Relaxed structures from a DFT study of an As dangling bond (backed by one As, one Ga and one In) near the interface of Al2O3 on As-terminated In0.5Ga0.5As(001)

They can include metastable forms and reference structures, such as a clean host or a free molecule. Learned potentials proposed many of the starting structures, and made any amorphous part.

A reaction's end (Al58As56Ga24H5In24O82, net moment 1 μB), relaxed in r2SCAN:
249
Lattice="11.849 0 0 0 11.7451 0 -0.5169 -0.4714 31.2563" pbc="T T T"
As 0.917 0.752 0.215
As 4.131 4.711 0.208
As 7.946 2.087 0.252
As 8.103 7.743 0.251
As 10.63 4.833 0.39
H 5.238 5.733 0.419
As 0.653 6.498 0.489
As 3.448 9.362 0.647
As 9.581 9.704 0.644
In 11.782 2.76 1.56
In 5.774 8.722 1.554
Ga 2.627 11.479 1.602
Ga 8.505 0.009 1.746
In 5.702 2.94 1.685
Ga 8.984 5.94 1.848
Ga 2.602 5.714 1.897
In 11.672 8.608 1.878
As 4.079 1.31 3.01
As 10.062 1.392 3.108
As 7.364 4.422 3.106
As 4.157 7.193 3.177
As 7.227 10.18 3.205
As 1.391 4.119 3.294
As 1.366 10.14 3.295
As 10.108 7.287 3.505
Ga 8.66 2.835 4.567
In 5.621 11.663 4.635
Ga 2.817 2.725 4.67
In 5.683 5.716 4.683
Ga 2.774 8.643 4.663
In 11.556 11.62 4.663
In 11.685 5.643 4.768
Ga 8.619 8.752 4.756
As 1.385 1.298 6.119
As 7.286 1.367 6.065
As 4.085 10.155 6.134
As 4.131 4.207 6.155
As 9.984 4.233 6.151
As 1.413 7.193 6.151
As 7.246 7.232 6.151
As 10 10.184 6.189
Ga 8.626 -0.085 7.581
In 5.723 2.77 7.632
In 11.633 2.777 7.587
Ga 2.747 5.706 7.578
Ga 8.627 5.753 7.587
In 5.669 8.7 7.633
In 11.619 8.658 7.601
Ga 2.716 11.586 7.613
As 10.01 1.332 9.049
As 1.359 4.282 9.046
As 4.07 7.179 9.049
As 4.095 1.307 9.082
As 7.278 4.295 9.081
As 9.988 7.209 9.067
As 1.351 10.132 9.085
As 7.284 10.188 9.062
In 11.594 -0.132 10.537
Ga 2.725 2.816 10.496
Ga 8.669 2.817 10.494
In 5.631 5.729 10.55
In 11.567 5.71 10.524
Ga 2.699 8.616 10.518
Ga 8.624 8.707 10.53
In 5.707 -0.13 10.58
As 4.115 10.055 11.945
As 1.324 1.409 11.953
As 7.31 1.412 11.998
As 4.064 4.232 12.04
As 10.011 4.21 12.016
As 1.297 7.172 11.995
As 7.221 7.228 11.972
As 10.004 10.161 12.019
Ga 2.743 -0.131 13.236
Ga 8.557 5.691 13.351
Ga 8.694 -0.024 13.454
In 5.735 2.834 13.545
Ga 2.604 5.659 13.457
In 11.573 8.652 13.494
In -0.225 2.812 13.577
In 5.651 8.633 13.557
As 1.348 10.308 14.724
As 4.075 1.24 14.767
As 9.854 7.113 14.806
As 7.291 10.289 14.844
As 3.919 7.107 14.912
As 7.249 4.416 15.042
As 10.05 1.366 15.107
As 1.326 4.255 15.136
Ga 8.57 8.714 16.212
Ga 2.746 8.9 16.173
In 5.546 -0.194 16.385
Ga 2.742 2.524 16.4
In 11.423 5.79 16.443
Ga 8.633 2.932 16.466
In -0.1 -0.128 16.551
In 5.422 5.691 16.559
As 0.538 8.087 17.287
As 6.479 7.94 17.515
H 8.408 0.294 17.716
As 4.55 3.469 17.726
As 10.533 9.507 17.659
As 2.104 0.563 17.78
As 7.296 1.327 17.779
As 4.556 9.569 17.824
As 9.977 4.47 18.239
H 1.689 6.974 18.606
O 2.503 6.746 19.136
H 3.007 7.578 19.162
Al 3.039 3.918 19.457
O 9.661 -0.297 19.74
O 1.411 4.547 19.746
O 6.915 5.904 19.826
Al -0.151 3.697 19.851
Al 6.942 7.836 19.907
O 0.013 1.916 19.973
Al 8.67 5.71 19.97
Al 1.599 1.035 20.1
Al 7.489 1.73 20.212
O 6.961 9.615 20.172
O 4.587 0.332 20.321
O 8.82 7.495 20.383
Al 10.425 1.013 20.506
O 9.164 2.306 20.52
Al 8.376 10.643 20.521
O 2.788 2.449 20.647
O 3.9 5.075 20.595
O 6.12 2.78 20.715
Al 5.694 10.827 20.695
Al 4.528 1.938 20.798
Al 5.515 5.729 20.888
Al 2.182 5.933 20.886
O 7.193 0.153 20.991
O 5.495 7.506 21.102
O 1.196 -0.134 21.314
O 0.428 6.439 21.536
O 11.166 3.873 21.572
O 8.774 4.958 21.597
O 2.723 7.537 21.554
Al 9.9 8.233 21.667
O -0.263 8.9 21.877
O 9.161 9.851 21.892
Al 9.372 3.32 22.007
Al 4.23 8.307 22.091
O 4.796 10.033 22.06
O 10.542 0.72 22.282
O 2.028 4.81 22.417
O 6.289 5.13 22.415
Al 1.137 7.848 22.433
Al 0.687 10.403 22.413
O 4.442 2.657 22.514
Al 6.21 3.332 22.467
O 7.825 2.551 22.638
Al 0.245 5.023 22.562
Al 2.747 3.26 22.722
Al 7.966 5.894 22.926
O 9.323 7.159 22.988
O 1.947 9.411 23.113
Al 9.767 10.838 23.234
Al 11.461 1.847 23.322
O 1.281 2.461 23.292
Al 4.827 10.984 23.617
O 5.922 0.753 23.75
O 10.129 2.977 23.662
O 4.175 7.734 23.791
O 11.435 10.736 23.851
O 8.505 0.023 24.017
Al 7.509 1.482 24.014
O 3.566 0.523 24.13
O 1.279 7.263 24.12
O 7.139 7.059 24.245
O 6.154 3.157 24.316
O -0.36 5.157 24.269
Al 4.662 1.957 24.429
O 8.362 4.847 24.382
O 6.171 10.016 24.399
O 9.087 9.44 24.541
O 3.258 3.335 24.61
Al 8.852 7.717 24.626
Al 2.622 8.558 24.598
Al 5.461 7.192 24.842
Al 10.013 4.281 24.875
O 3.804 9.981 24.884
O 0.023 1.416 25.006
Al 7.753 10.456 24.983
Al 6.735 4.622 25.117
Al 1.566 2.426 25.19
O 5.18 5.484 25.3
Al 0.876 6.005 25.33
Al -0.091 -0.265 25.414
Al 3.048 -0.28 25.687
O 7.925 1.663 25.811
Al 3.662 4.626 25.82
O 2.548 5.919 25.959
O 9.608 6.964 25.962
Al 5.352 9.866 26.021
O 1.39 10.76 25.966
O 1.016 3.75 26.207
O 2.485 1.335 26.275
O 4.965 1.989 26.261
O 2.27 8.45 26.349
O 9.905 3.453 26.435
O 5.384 8.11 26.361
O 10.354 0.051 26.491
Al 9.552 1.671 26.605
O 7.143 10.29 26.619
Al 6.583 2.323 26.769
O 6.869 4.082 26.763
O 0.344 6.679 26.903
O 4.444 11.135 26.902
Al 10.647 7.535 27.226
O 11.175 9.244 27.264
Al 1.167 9.562 27.358
Al 3.527 2.043 27.539
O 3.536 3.862 27.461
Al 2.185 6.987 27.484
Al 1.139 3.678 27.961
Al 10.645 10.816 27.994
Al 5.244 7.63 28.088
Al 9.726 3.719 28.291
O 3.871 6.538 28.277
Al 7.707 10.035 28.284
O 9.398 1.947 28.373
O 6.916 2.018 28.436
Al 6.79 4.843 28.355
O 6.621 6.576 28.434
O 8.402 8.478 28.398
O 0.482 11.124 28.389
O 1.861 2.14 28.603
O -0.463 4.118 28.666
O 1.718 5.301 28.705
O 1.788 8.442 28.679
O 9.073 11.128 28.729
Al 4.768 11.227 28.67
O 8.5 4.92 28.756
O 10.371 6.771 28.825
O 4.721 9.17 28.812
O 4.467 1.348 28.913
Al 3.648 4.898 28.987
O 6.563 11.181 29.042
Al 8.467 6.865 29.09
Al 8.027 0.82 29.221
O 5.452 4.102 29.225
O 2.987 11.047 29.196
Al -0.053 5.746 29.334
Al 1.562 0.471 29.35
Al 3.069 9.282 29.6
Al 5.689 2.359 29.709
H 9.488 9.441 30.472

A reaction's end (Al58As56Ga24H5In24O82, net moment 1 μB), relaxed in r2SCAN:
249
Lattice="11.849 0 0 0 11.7451 0 -0.5169 -0.4714 31.2563" pbc="T T T"
As 0.947 0.739 0.241
As 7.949 2.083 0.239
As 4.138 4.699 0.199
As 8.131 7.732 0.265
As 10.654 4.816 0.395
H 5.244 5.723 0.399
As 0.672 6.487 0.484
As 3.49 9.352 0.637
As 9.617 9.694 0.639
In 11.815 2.751 1.575
In 5.814 8.712 1.556
Ga 2.669 11.461 1.61
Ga 8.539 -0.001 1.742
In 5.735 2.932 1.683
Ga 2.63 5.701 1.899
Ga 9.022 5.924 1.861
In 11.709 8.595 1.881
As 4.132 1.288 3.019
As 10.102 1.369 3.117
As 7.406 4.4 3.118
As 4.205 7.173 3.178
As 7.281 10.157 3.215
As 1.439 4.1 3.306
As 1.416 10.113 3.306
As 10.159 7.266 3.516
Ga 8.71 2.81 4.582
In 5.684 11.645 4.646
Ga 2.874 2.701 4.679
In 5.735 5.701 4.694
Ga 2.833 8.616 4.674
In 11.608 11.595 4.672
In 11.742 5.627 4.783
Ga 8.678 8.728 4.774
As 1.455 1.26 6.131
As 7.355 1.333 6.09
As 4.161 10.12 6.144
As 4.204 4.17 6.17
As 10.053 4.199 6.164
As 1.491 7.153 6.173
As 7.319 7.195 6.17
As 10.073 10.147 6.214
In 11.708 2.741 7.597
Ga 2.83 5.661 7.605
Ga 8.707 5.715 7.609
In 11.704 8.619 7.624
In 5.75 8.669 7.65
Ga 2.797 11.546 7.627
Ga 8.703 11.624 7.609
In 5.799 2.737 7.659
As 4.186 1.251 9.108
As 10.102 1.29 9.073
As 1.45 4.217 9.071
As 7.373 4.246 9.112
As 4.173 7.129 9.072
As 10.087 7.154 9.094
As 1.457 10.077 9.109
As 7.373 10.14 9.093
Ga 2.814 2.744 10.53
Ga 8.768 2.77 10.532
In -0.156 11.559 10.544
In 11.668 5.643 10.551
In 5.745 5.692 10.584
Ga 2.816 8.561 10.55
Ga 8.736 8.662 10.554
In 5.796 11.561 10.619
As 1.426 1.314 11.996
As 7.425 1.342 12.033
As 4.165 4.179 12.047
As 1.411 7.106 12.01
As 7.361 7.175 12.01
As 4.236 9.98 12.008
As 10.12 10.114 12.043
As 10.134 4.14 12.067
Ga 2.829 11.51 13.298
Ga 8.72 5.661 13.4
Ga 8.822 -0.078 13.507
In 5.837 2.784 13.539
Ga 2.717 5.595 13.478
In -0.152 8.592 13.494
In -0.126 2.694 13.631
In 5.833 8.59 13.62
As 4.204 1.158 14.761
As 1.461 10.166 14.823
As 4.082 7.026 14.916
As 10.024 7.088 14.886
As 7.522 10.199 14.938
As 7.398 4.332 15.025
As 1.446 4.16 15.137
As 10.18 1.247 15.211
Ga 2.951 8.794 16.221
Ga 2.844 2.41 16.368
Ga 8.864 8.681 16.408
In 5.697 11.479 16.355
Ga 8.742 2.873 16.505
In 5.658 5.671 16.528
In 11.556 5.676 16.467
In -0.007 11.402 16.681
As 0.91 7.823 17.483
As 6.625 7.94 17.526
As 4.621 3.462 17.716
H 8.38 0.315 17.805
As 2.176 0.534 17.82
As 7.286 1.37 17.8
As 4.69 9.563 17.833
H 2.924 5.012 17.931
As 10.821 9.307 18.068
As 9.945 4.495 18.24
H 2.296 6.3 18.454
O 1.833 7 18.996
Al 2.939 4.026 19.37
O 9.6 -0.289 19.723
O 1.285 4.552 19.786
O 6.828 5.925 19.833
O -0.044 1.915 19.941
Al -0.244 3.69 19.872
Al 6.885 7.865 19.937
Al 8.584 5.729 19.967
Al 1.566 1.079 20.095
Al 7.429 1.767 20.244
O 6.905 9.643 20.187
O 4.546 0.39 20.305
O 8.744 7.5 20.405
Al 10.37 1.018 20.494
O 9.117 2.322 20.517
O 3.758 5.244 20.452
Al 8.317 10.667 20.532
O 2.732 2.52 20.574
O 6.053 2.829 20.692
Al 5.628 10.861 20.681
Al 4.454 2.002 20.757
Al 1.968 6.06 20.756
Al 5.393 5.792 20.859
O 7.137 0.18 20.994
O 5.413 7.56 21.094
O 1.169 -0.082 21.322
O 2.59 7.589 21.498
O 11.095 3.861 21.599
O 8.698 4.969 21.588
O 0.265 6.491 21.555
Al 9.862 8.247 21.655
O -0.321 8.957 21.883
O 9.107 9.866 21.89
Al 9.302 3.336 22.009
Al 4.104 8.35 22.041
O 4.705 10.073 22.035
O 10.498 0.741 22.269
Al 6.134 3.38 22.445
O 1.953 4.896 22.376
O 6.19 5.176 22.387
Al 1.049 7.884 22.442
Al 0.643 10.447 22.407
O 4.36 2.724 22.478
O 7.743 2.569 22.603
Al 0.177 5.05 22.558
Al 2.676 3.356 22.701
Al 7.893 5.931 22.903
O 9.272 7.178 22.983
O 1.892 9.442 23.111
Al 9.718 10.848 23.234
Al 11.405 1.894 23.296
O 1.221 2.533 23.27
Al 4.757 11.015 23.594
O 5.851 0.791 23.72
O 10.04 2.982 23.672
O 4.092 7.764 23.751
O 11.386 10.763 23.849
O 8.444 0.042 23.996
Al 7.444 1.501 23.988
O 3.5 0.557 24.115
O 1.202 7.3 24.126
O 7.077 7.094 24.22
O 6.086 3.194 24.29
O 11.424 5.173 24.269
Al 4.595 1.994 24.406
O 8.291 4.878 24.361
O 6.108 10.053 24.378
O 9.034 9.462 24.536
O 3.2 3.379 24.592
Al 8.798 7.736 24.616
Al 2.56 8.587 24.589
Al 5.39 7.224 24.796
Al 9.941 4.308 24.863
O 3.745 10.011 24.873
O -0.012 1.448 24.973
Al 7.693 10.475 24.964
Al 6.668 4.653 25.099
Al 1.519 2.465 25.168
O 5.119 5.519 25.281
Al 0.812 6.026 25.328
Al -0.131 -0.226 25.4
Al 2.994 -0.246 25.675
O 7.866 1.688 25.789
Al 3.606 4.661 25.809
O 2.491 5.95 25.949
O 9.553 6.99 25.96
Al 5.293 9.891 26
O 1.34 10.795 25.969
O 4.912 2.02 26.24
O 0.969 3.779 26.199
O 2.434 1.373 26.259
O 5.323 8.131 26.326
O 2.219 8.481 26.345
O 9.845 3.482 26.424
O 10.315 0.089 26.476
Al 9.494 1.699 26.583
O 7.089 10.297 26.602
O 6.816 4.111 26.745
Al 6.53 2.35 26.753
O 0.292 6.702 26.908
O 4.396 11.168 26.885
Al 10.594 7.562 27.226
O 11.13 9.269 27.262
O 3.489 3.887 27.448
Al 1.121 9.591 27.357
Al 3.482 2.068 27.524
Al 2.137 7.015 27.473
Al 1.098 3.696 27.951
Al 10.602 10.847 27.978
Al 5.202 7.649 28.054
Al 9.682 3.738 28.277
Al 6.749 4.869 28.338
O 3.827 6.56 28.261
Al 7.662 10.05 28.266
O 6.869 2.041 28.42
O 9.35 1.967 28.355
O 6.581 6.602 28.423
O 8.365 8.497 28.395
O 0.435 11.152 28.392
O 1.82 2.158 28.598
Al 4.729 11.251 28.65
O 11.343 4.137 28.653
O 1.68 5.315 28.702
O 1.749 8.467 28.677
O 9.028 11.146 28.709
O 8.458 4.938 28.751
O 10.331 6.79 28.828
O 4.689 9.191 28.779
O 4.425 1.372 28.899
Al 3.606 4.92 28.974
O 6.522 11.205 29.022
Al 8.43 6.883 29.088
Al 7.982 0.836 29.197
O 5.413 4.125 29.206
O 2.953 11.06 29.186
Al 1.532 0.487 29.347
Al -0.09 5.762 29.323
Al 3.046 9.296 29.586
Al 5.647 2.384 29.698
H 9.522 9.422 30.465

A reaction's end (Al58As56Ga24H5In24O82, net moment 1 μB), relaxed in r2SCAN:
249
Lattice="11.849 0 0 0 11.7451 0 -0.5169 -0.4714 31.2563" pbc="T T T"
As 0.917 0.752 0.215
As 4.131 4.711 0.208
As 7.946 2.087 0.253
As 8.103 7.743 0.251
As 10.63 4.833 0.389
H 5.238 5.733 0.419
As 0.653 6.498 0.488
As 3.449 9.362 0.647
As 9.581 9.704 0.644
In 11.783 2.76 1.56
In 5.774 8.722 1.554
Ga 2.627 11.479 1.602
Ga 8.506 0.009 1.746
In 5.702 2.94 1.685
Ga 8.985 5.94 1.847
Ga 2.602 5.714 1.897
In 11.673 8.608 1.877
As 4.08 1.31 3.01
As 10.063 1.392 3.108
As 7.364 4.422 3.106
As 4.158 7.193 3.176
As 7.228 10.18 3.205
As 1.392 4.119 3.294
As 1.366 10.14 3.295
As 10.109 7.287 3.505
Ga 8.66 2.835 4.567
In 5.622 11.664 4.635
Ga 2.817 2.726 4.67
In 5.684 5.716 4.683
Ga 2.775 8.643 4.662
In 11.557 11.62 4.663
In 11.686 5.643 4.768
Ga 8.62 8.752 4.755
As 1.386 1.298 6.119
As 7.287 1.367 6.065
As 4.086 10.155 6.134
As 4.132 4.207 6.155
As 9.985 4.233 6.151
As 1.413 7.193 6.151
As 7.247 7.232 6.151
As 10.001 10.184 6.189
Ga 8.627 -0.085 7.581
In 5.724 2.77 7.632
In 11.634 2.777 7.587
Ga 2.748 5.706 7.578
Ga 8.628 5.753 7.587
In 5.67 8.7 7.633
In 11.62 8.658 7.601
Ga 2.717 11.586 7.613
As 10.012 1.331 9.049
As 1.36 4.282 9.046
As 4.071 7.178 9.049
As 4.096 1.307 9.082
As 7.279 4.295 9.081
As 9.989 7.209 9.067
As 1.352 10.132 9.085
As 7.285 10.188 9.062
In 11.595 -0.132 10.537
Ga 2.727 2.815 10.496
Ga 8.67 2.817 10.494
In 5.632 5.729 10.549
In 11.568 5.71 10.524
Ga 2.7 8.616 10.518
Ga 8.626 8.707 10.53
In 5.708 -0.13 10.58
As 4.116 10.055 11.945
As 1.325 1.409 11.953
As 7.311 1.411 11.998
As 4.066 4.232 12.04
As 10.012 4.21 12.016
As 1.298 7.172 11.995
As 7.222 7.228 11.972
As 10.005 10.161 12.019
Ga 2.744 -0.131 13.236
Ga 8.558 5.69 13.351
Ga 8.695 -0.024 13.454
In 5.736 2.834 13.545
Ga 2.605 5.658 13.457
In 11.575 8.651 13.494
In -0.224 2.811 13.577
In 5.652 8.633 13.558
As 1.349 10.308 14.724
As 4.076 1.24 14.767
As 9.855 7.113 14.807
As 7.293 10.288 14.844
As 3.92 7.106 14.912
As 7.249 4.415 15.042
As 10.051 1.365 15.107
As 1.327 4.255 15.136
Ga 8.572 8.714 16.213
Ga 2.748 8.9 16.173
In 5.546 -0.195 16.385
Ga 2.743 2.523 16.4
In 11.423 5.789 16.443
Ga 8.633 2.931 16.465
In -0.1 -0.13 16.552
In 5.423 5.691 16.56
As 0.539 8.087 17.284
As 6.479 7.94 17.515
H 8.408 0.293 17.716
As 4.55 3.469 17.726
As 10.534 9.505 17.662
As 2.104 0.563 17.781
As 7.296 1.327 17.779
As 4.557 9.569 17.824
As 9.977 4.47 18.239
H 1.689 6.972 18.605
O 2.502 6.747 19.136
H 3.004 7.58 19.161
Al 3.038 3.918 19.458
O 9.661 -0.296 19.74
O 1.411 4.547 19.746
O 6.914 5.904 19.826
Al -0.152 3.697 19.851
Al 6.941 7.837 19.907
O 0.013 1.916 19.973
Al 8.67 5.71 19.97
Al 1.598 1.035 20.1
Al 7.488 1.731 20.212
O 6.96 9.616 20.172
O 4.587 0.332 20.32
O 8.819 7.495 20.383
Al 10.424 1.013 20.506
O 9.163 2.307 20.52
Al 8.376 10.643 20.521
O 2.787 2.449 20.648
O 3.899 5.075 20.596
O 6.12 2.78 20.714
Al 5.694 10.828 20.695
Al 4.528 1.938 20.797
Al 5.514 5.729 20.888
Al 2.182 5.933 20.886
O 7.193 0.153 20.991
O 5.495 7.506 21.102
O 1.196 -0.134 21.315
O 0.427 6.439 21.536
O 11.165 3.873 21.572
O 8.773 4.958 21.598
O 2.723 7.537 21.554
Al 9.9 8.233 21.667
O -0.264 8.9 21.878
O 9.16 9.851 21.892
Al 9.372 3.32 22.007
Al 4.229 8.308 22.091
O 4.795 10.033 22.06
O 10.542 0.72 22.282
O 2.027 4.809 22.417
O 6.288 5.13 22.415
Al 1.137 7.848 22.433
Al 0.687 10.403 22.413
O 4.442 2.657 22.514
Al 6.21 3.332 22.466
O 7.825 2.551 22.638
Al 0.245 5.023 22.562
Al 2.746 3.26 22.721
Al 7.966 5.894 22.926
O 9.323 7.159 22.988
O 1.946 9.411 23.113
Al 9.767 10.838 23.234
Al 11.46 1.847 23.322
O 1.281 2.461 23.292
Al 4.826 10.984 23.617
O 5.921 0.753 23.75
O 10.128 2.977 23.662
O 4.174 7.734 23.791
O 11.435 10.736 23.851
O 8.505 0.023 24.017
Al 7.508 1.482 24.014
O 3.565 0.523 24.13
O 1.279 7.263 24.12
O 7.139 7.06 24.244
O 6.153 3.157 24.316
O -0.361 5.157 24.269
Al 4.661 1.957 24.429
O 8.361 4.848 24.382
O 6.17 10.016 24.4
O 9.087 9.441 24.541
O 3.257 3.335 24.609
Al 8.851 7.717 24.626
Al 2.621 8.558 24.598
Al 5.461 7.192 24.842
Al 10.012 4.281 24.875
O 3.803 9.981 24.884
O 0.022 1.417 25.006
Al 7.752 10.457 24.983
Al 6.734 4.622 25.117
Al 1.566 2.427 25.19
O 5.18 5.484 25.3
Al 0.875 6.004 25.331
Al -0.091 -0.264 25.414
Al 3.047 -0.28 25.687
O 7.925 1.662 25.812
Al 3.662 4.626 25.819
O 2.549 5.919 25.959
O 9.607 6.965 25.962
Al 5.352 9.867 26.021
O 1.389 10.761 25.966
O 1.016 3.751 26.207
O 2.484 1.336 26.275
O 4.964 1.988 26.261
O 2.269 8.451 26.349
O 9.904 3.454 26.435
O 5.384 8.11 26.361
O 10.354 0.051 26.491
Al 9.551 1.671 26.605
O 7.143 10.29 26.619
Al 6.583 2.323 26.769
O 6.868 4.082 26.764
O 0.343 6.679 26.904
O 4.443 11.135 26.902
Al 10.646 7.535 27.226
O 11.175 9.244 27.264
Al 1.166 9.563 27.358
Al 3.526 2.043 27.539
O 3.536 3.862 27.461
Al 2.185 6.987 27.484
Al 1.139 3.678 27.961
Al 10.645 10.816 27.994
Al 5.244 7.63 28.087
Al 9.725 3.719 28.291
O 3.87 6.539 28.277
Al 7.706 10.035 28.284
O 9.398 1.947 28.373
O 6.915 2.018 28.436
Al 6.789 4.842 28.355
O 6.621 6.576 28.434
O 8.401 8.479 28.398
O 0.481 11.124 28.389
O 1.861 2.14 28.603
O -0.464 4.118 28.666
O 1.718 5.301 28.705
O 1.787 8.442 28.679
O 9.073 11.128 28.729
Al 4.768 11.227 28.67
O 8.5 4.92 28.756
O 10.371 6.771 28.825
O 4.72 9.17 28.812
O 4.466 1.349 28.913
Al 3.648 4.898 28.987
O 6.562 11.181 29.042
Al 8.467 6.865 29.09
Al 8.027 0.82 29.221
O 5.451 4.103 29.225
O 2.986 11.047 29.196
Al -0.054 5.746 29.333
Al 1.562 0.471 29.35
Al 3.068 9.282 29.6
Al 5.688 2.36 29.71
H 9.487 9.442 30.472

A reaction's end (Al58As56Ga24H5In24O82, net moment 1 μB), relaxed in r2SCAN:
249
Lattice="11.849 0 0 0 11.7451 0 -0.5169 -0.4714 31.2563" pbc="T T T"
As 0.922 0.754 0.226
As 7.933 2.081 0.241
As 4.131 4.715 0.216
As 8.104 7.739 0.26
As 10.638 4.849 0.401
H 5.235 5.743 0.41
As 0.66 6.51 0.485
As 3.46 9.372 0.649
As 9.582 9.704 0.643
In 11.79 2.77 1.56
In 5.785 8.725 1.553
Ga 2.639 11.488 1.605
Ga 8.505 0.015 1.739
In 5.71 2.954 1.679
Ga 2.607 5.725 1.899
Ga 8.993 5.95 1.862
In 11.682 8.619 1.874
As 4.093 1.322 3.017
As 10.065 1.401 3.106
As 7.373 4.427 3.114
As 4.165 7.204 3.182
As 7.234 10.187 3.211
As 1.398 4.13 3.301
As 1.377 10.147 3.3
As 10.124 7.302 3.515
In 5.637 -0.068 4.641
Ga 8.671 2.844 4.572
Ga 2.831 2.739 4.673
In 5.696 5.73 4.685
Ga 2.786 8.654 4.67
In 11.568 11.634 4.659
In 11.7 5.659 4.776
Ga 8.632 8.767 4.76
As 1.4 1.309 6.124
As 7.301 1.379 6.081
As 4.101 10.168 6.144
As 4.149 4.22 6.162
As 9.999 4.245 6.16
As 1.432 7.203 6.169
As 7.262 7.244 6.158
As 10.014 10.202 6.196
Ga 8.647 -0.069 7.595
In 5.74 2.788 7.642
In 11.653 2.791 7.59
Ga 2.774 5.716 7.593
Ga 8.645 5.768 7.593
In 5.689 8.714 7.639
In 11.636 8.68 7.603
Ga 2.735 11.603 7.62
As 4.114 1.324 9.097
As 10.035 1.351 9.066
As 1.387 4.285 9.059
As 7.298 4.312 9.096
As 4.1 7.191 9.068
As 10.008 7.229 9.073
As 1.37 10.15 9.096
As 7.304 10.2 9.077
Ga 2.75 2.825 10.524
Ga 8.693 2.84 10.506
In 11.602 5.733 10.511
Ga 2.722 8.633 10.522
Ga 8.65 8.723 10.543
In 5.732 -0.109 10.589
In 11.627 -0.105 10.552
In 5.667 5.75 10.578
As 1.35 1.422 11.998
As 7.344 1.425 12.01
As 10.053 4.246 12.015
As 1.323 7.186 12
As 7.264 7.25 12.011
As 4.13 10.076 11.952
As 10.036 10.181 12.031
As 4.088 4.256 12.063
Ga 2.77 -0.128 13.278
Ga 8.627 5.72 13.375
Ga 8.737 -0.003 13.468
In 5.764 2.848 13.548
Ga 2.626 5.686 13.48
In 11.606 8.671 13.49
In -0.198 2.864 13.595
In 5.662 8.66 13.562
As 4.108 1.255 14.783
As 1.388 10.272 14.777
As 7.299 10.328 14.843
As 3.938 7.139 14.93
As 9.929 7.148 14.88
As 7.331 4.409 15.023
As 10.079 1.411 15.116
As 1.345 4.301 15.176
Ga 8.498 8.697 16.189
Ga 2.798 8.913 16.267
In 5.586 -0.151 16.421
Ga 2.777 2.548 16.411
In 0.017 0.017 16.522
Ga 8.677 2.951 16.524
In 5.507 5.689 16.468
In 11.461 5.812 16.561
As 10.54 9.634 17.433
As 6.491 7.933 17.532
As 0.611 8.088 17.527
As 4.604 3.512 17.697
H 8.425 0.321 17.767
As 2.189 0.587 17.827
As 7.318 1.359 17.829
As 4.606 9.601 17.855
As 10.014 4.444 18.282
H 3.179 7.19 18.949
Al 3.099 4.721 18.976
O 2.56 6.451 19
H 0.667 8.063 19.031
O 1.49 4.43 19.728
O 9.689 11.35 19.735
O 6.934 5.917 19.844
O -0.01 1.836 19.935
Al -0.064 3.616 19.857
Al 6.946 7.838 19.933
Al 8.686 5.708 19.989
O 4.66 0.413 20.242
Al 1.578 0.984 20.171
O 6.946 9.619 20.17
Al 7.445 1.752 20.3
O 8.837 7.5 20.38
Al 10.416 0.948 20.502
O 9.162 2.258 20.497
Al 8.364 10.627 20.538
O 3.953 5.074 20.582
Al 4.434 2.02 20.737
O 6.072 2.833 20.685
Al 5.679 10.86 20.684
O 2.662 2.205 20.937
Al 5.537 5.731 20.915
Al 2.178 5.869 20.915
O 7.202 0.142 21.015
O 5.503 7.513 21.115
O 1.069 -0.267 21.255
O 0.425 6.363 21.538
O 2.693 7.51 21.507
O 11.182 3.798 21.561
O 8.794 4.941 21.604
Al 9.866 8.214 21.704
O -0.297 8.821 21.899
O 9.136 9.833 21.914
Al 9.37 3.283 21.977
O 4.745 10.051 22.025
Al 4.192 8.305 22.06
O 10.494 0.697 22.292
O 2.031 4.733 22.408
O 6.304 5.129 22.435
Al 1.119 7.778 22.434
Al 0.632 10.326 22.425
O 4.448 2.685 22.523
Al 6.169 3.332 22.453
O 7.781 2.512 22.565
Al 2.667 3.108 22.564
Al 0.256 4.944 22.569
Al 7.965 5.865 22.942
O 9.285 7.144 23.01
O 1.911 9.353 23.112
Al 9.729 10.836 23.249
O 1.204 2.449 23.33
Al 11.402 1.817 23.352
Al 4.788 10.977 23.603
O 10.069 2.95 23.654
O 5.883 0.737 23.751
O 4.151 7.72 23.764
O 11.401 10.713 23.859
O 8.458 0.017 24.013
Al 7.464 1.489 24
O 3.522 0.51 24.113
O 1.277 7.191 24.121
O 6.178 3.125 24.315
O -0.38 5.111 24.262
O 7.115 7.03 24.272
Al 4.617 1.959 24.402
O 8.349 4.827 24.389
O 6.13 9.995 24.383
O 3.224 3.284 24.629
Al 8.811 7.708 24.649
Al 2.597 8.515 24.593
O 9.044 9.432 24.554
Al 5.425 7.164 24.828
Al 9.991 4.254 24.867
O 3.763 9.963 24.869
O -0.042 1.412 25.048
Al 7.704 10.452 24.976
Al 6.717 4.612 25.11
Al 1.547 2.429 25.183
O 5.153 5.452 25.279
Al 0.873 5.92 25.344
Al -0.123 -0.282 25.424
Al 3.011 -0.293 25.672
O 7.911 1.649 25.804
Al 3.64 4.587 25.802
O 2.553 5.902 25.971
O 9.583 6.949 25.972
Al 5.307 9.843 26.003
O 1.357 10.743 25.968
O 4.941 1.971 26.249
O 0.996 3.773 26.198
O 2.442 1.315 26.276
O 5.34 8.085 26.348
O 2.241 8.432 26.345
O 9.89 3.433 26.43
O 10.311 0.007 26.491
Al 9.539 1.645 26.591
O 7.096 10.269 26.613
Al 6.562 2.311 26.747
O 6.846 4.073 26.758
O 0.333 6.638 26.906
O 4.406 11.116 26.89
Al 10.644 7.504 27.218
O 11.158 9.214 27.269
Al 1.145 9.545 27.358
Al 3.506 2.024 27.52
O 3.51 3.841 27.462
Al 2.173 6.971 27.478
Al 1.123 3.667 27.958
Al 10.612 10.783 27.994
Al 5.226 7.613 28.079
Al 9.707 3.7 28.274
O 3.852 6.526 28.289
Al 7.668 10.023 28.277
O 9.381 1.927 28.363
O 6.895 2.006 28.419
Al 6.772 4.823 28.351
O 6.603 6.558 28.433
O 8.363 8.47 28.41
O 0.446 11.105 28.396
O 1.831 2.125 28.597
O 11.365 4.103 28.663
O 1.703 5.277 28.716
O 1.772 8.425 28.679
O 9.042 11.107 28.73
Al 4.741 11.214 28.654
O 8.483 4.9 28.756
O 10.351 6.757 28.824
O 4.704 9.156 28.802
O 4.44 1.333 28.903
Al 3.629 4.88 28.981
O 6.533 11.178 29.035
Al 8.448 6.851 29.08
Al 8.006 0.809 29.202
O 5.432 4.085 29.223
O 2.96 11.03 29.186
Al 1.537 0.457 29.338
Al -0.071 5.731 29.327
Al 3.054 9.268 29.592
Al 5.669 2.34 29.69
H 9.481 9.437 30.469
